Relaxed point defects in La4Bi2O9 (P1)

Each is one defect in a periodic cell, named by the atoms that it adds and removes. Nearby atoms may have rearranged, and its site needn't be the most stable one. Unless it was free, the lattice is the bulk crystal's, which may come from another functional.

Ge in place of one Bi atom (Bi7GeLa16O36, charge -1), loosely relaxed in r2SCAN:
60
Lattice="5.2116 -2.9928 8.7856 -6.417 -2.8743 8.8756 0.3817 -11.6773 0.1182" pbc="T T T"
O -1.034 -1.442 1.526
O -0.776 -10.289 1.845
O -0.888 -4.449 1.791
La 0.323 -8.744 3.211
La 0.179 -2.908 3.175
O -0.729 -12.806 4.439
O -0.917 -6.938 4.367
O 0.684 -4.025 5.108
O 0.805 -9.778 5.202
La -0.057 -11.673 6.44
La -0.246 -5.824 6.396
Bi 2.274 -3.074 6.53
Bi -3.537 -3.038 6.545
Bi -3.373 -8.916 6.6
Bi 2.451 -8.913 6.576
O 4.167 -10.338 7.426
O -1.84 -4.454 7.433
O 4.003 -4.471 7.416
O -1.64 -10.297 7.509
O -1.574 -13.199 7.61
O 1.402 -13.178 7.643
O -4.436 -13.125 7.608
O 4.098 -7.369 7.608
O -4.598 -7.302 7.596
O -1.712 -7.324 7.639
O 1.229 -7.332 7.608
O 4.271 -13.203 7.68
O 1.23 -4.334 7.936
O 1.416 -10.167 7.983
O -4.425 -10.142 7.998
O -4.603 -4.278 7.974
La -0.407 -8.74 8.838
La -0.249 -14.566 8.932
La -6.001 -14.485 8.953
La 2.938 -11.763 9.018
La -3.022 -5.881 8.996
La 2.786 -5.921 8.955
La -2.812 -11.753 9.064
O 4.326 -10.267 10.349
O -1.01 -12.905 10.364
O -1.542 -10.139 10.401
O -1.776 -4.3 10.391
O -1.502 -7.347 10.579
O 1.523 -5.125 11.071
O -4.125 -10.866 11.183
O 1.724 -10.907 11.15
O -4.116 -5.348 11.267
Bi 3.042 -9.179 11.627
Bi 3.224 -15.063 11.693
Bi -2.849 -9.104 11.66
Ge -2.716 -15.424 11.78
La -0.295 -11.629 12.019
La -0.531 -5.795 11.979
O -1.588 -15.882 13.244
O -1.632 -9.849 13.214
O 0.313 -12.87 13.932
O 0.066 -6.977 13.881
La -0.741 -14.64 15.178
La -0.854 -8.742 15.204
La -1 -11.697 17.644

Ge in place of one Bi atom (Bi7GeLa16O36, charge +1), loosely relaxed in r2SCAN:
60
Lattice="5.2116 -2.9928 8.7856 -6.417 -2.8743 8.8756 0.3817 -11.6773 0.1182" pbc="T T T"
O -1.06 -1.448 1.526
O -0.799 -10.315 1.863
O -0.773 -4.409 1.855
La 0.272 -8.751 3.225
La 0.254 -2.759 3.159
O -0.983 -6.94 4.365
O -0.765 -12.84 4.456
O 0.769 -3.973 5.017
O 0.821 -9.814 5.19
La -0.186 -5.83 6.33
La -0.077 -11.663 6.456
Bi 2.324 -3.072 6.519
Bi -3.56 -3.018 6.534
Bi -3.361 -8.892 6.581
Bi 2.44 -8.941 6.59
O 4.148 -10.338 7.449
O 4.016 -4.487 7.416
O -1.768 -4.433 7.397
O -1.701 -10.267 7.483
O 1.4 -13.204 7.64
O -4.44 -13.127 7.598
O 1.222 -7.358 7.622
O 4.116 -7.376 7.624
O -4.58 -7.299 7.642
O -1.679 -7.289 7.606
O 4.291 -13.211 7.677
O -1.516 -13.131 7.842
O -4.465 -10.147 7.949
O -4.569 -4.3 7.936
O 1.236 -4.348 7.882
O 1.373 -10.2 7.985
La -0.557 -2.959 8.739
La -0.43 -8.772 8.83
La -2.98 -5.895 8.868
La -6 -14.516 8.97
La 2.941 -11.782 9.019
La -2.986 -11.699 9.016
La 2.796 -5.945 8.96
O 4.281 -10.278 10.347
O -1.606 -4.483 10.298
O -1.522 -10.32 10.39
O -1.597 -7.445 10.612
O -1.802 -13.533 10.972
O -4.195 -10.868 11.108
O 1.523 -5.187 11.058
O 1.642 -10.971 11.181
O -4.233 -4.224 11.227
Ge -2.242 -15.184 11.565
Bi 3.005 -9.193 11.611
Bi 3.201 -15.084 11.696
Bi -2.794 -9.215 11.682
La -0.449 -5.899 11.966
La -0.343 -11.757 12.051
O -1.45 -15.631 13.105
O -1.494 -9.968 13.202
O 0.323 -12.831 13.928
O 0.098 -6.926 13.931
La -0.737 -14.596 15.21
La -0.854 -8.783 15.221
La -0.997 -11.696 17.693

Ge in place of one Bi atom (Bi7GeLa16O36, atomic moments summing to 0.7 μB), loosely relaxed in r2SCAN:
60
Lattice="5.2116 -2.9928 8.7856 -6.417 -2.8743 8.8756 0.3817 -11.6773 0.1182" pbc="T T T"
O -0.878 -4.452 1.814
O -0.777 -10.311 1.854
La 0.302 -8.75 3.216
La 0.108 -2.873 3.192
O -0.79 -12.786 4.425
O -0.946 -6.953 4.373
O 0.671 -3.996 5.087
O 0.851 -9.828 5.165
La -0.065 -11.661 6.428
La -0.235 -5.819 6.377
Bi 2.276 -3.066 6.531
Bi -3.368 -8.916 6.61
Bi 2.46 -8.924 6.568
Bi -3.537 -3.036 6.558
O 4.171 -10.336 7.443
O 3.997 -4.484 7.391
O -1.649 -10.283 7.494
O -1.833 -4.448 7.451
O -1.558 -13.181 7.641
O 1.393 -13.173 7.646
O -4.429 -13.136 7.638
O 4.101 -7.383 7.616
O -4.591 -7.303 7.634
O -1.709 -7.306 7.628
O 1.223 -7.34 7.582
O 4.27 -13.212 7.665
O 1.228 -4.329 7.927
O -4.435 -10.152 8
O 1.405 -10.17 7.973
O -4.597 -4.292 7.97
La -0.413 -8.744 8.828
La -0.234 -14.555 8.908
La -3.016 -5.901 8.947
La 2.777 -5.935 8.94
La 2.935 -11.766 9.013
La -2.834 -11.752 9.062
O 4.149 -4.442 10.293
O 4.315 -10.279 10.353
O -1.519 -10.18 10.395
O -1.698 -4.368 10.382
O -1.227 -13.081 10.507
O -1.53 -7.355 10.582
O 1.698 -10.95 11.134
O 1.538 -5.197 11.064
O -4.124 -10.905 11.183
O -4.21 -4.955 11.282
Bi 3.018 -9.206 11.623
Ge -2.501 -15.416 11.737
Bi 3.188 -15.063 11.654
Bi -2.843 -9.164 11.664
La -0.315 -11.68 12.025
La -0.45 -5.881 11.981
O -1.543 -15.806 13.225
O -1.615 -9.894 13.216
O 0.325 -12.868 13.94
O 0.088 -6.996 13.898
La -0.701 -14.604 15.235
La -0.858 -8.771 15.213
La -0.808 -17.502 17.726
La -0.997 -11.695 17.673
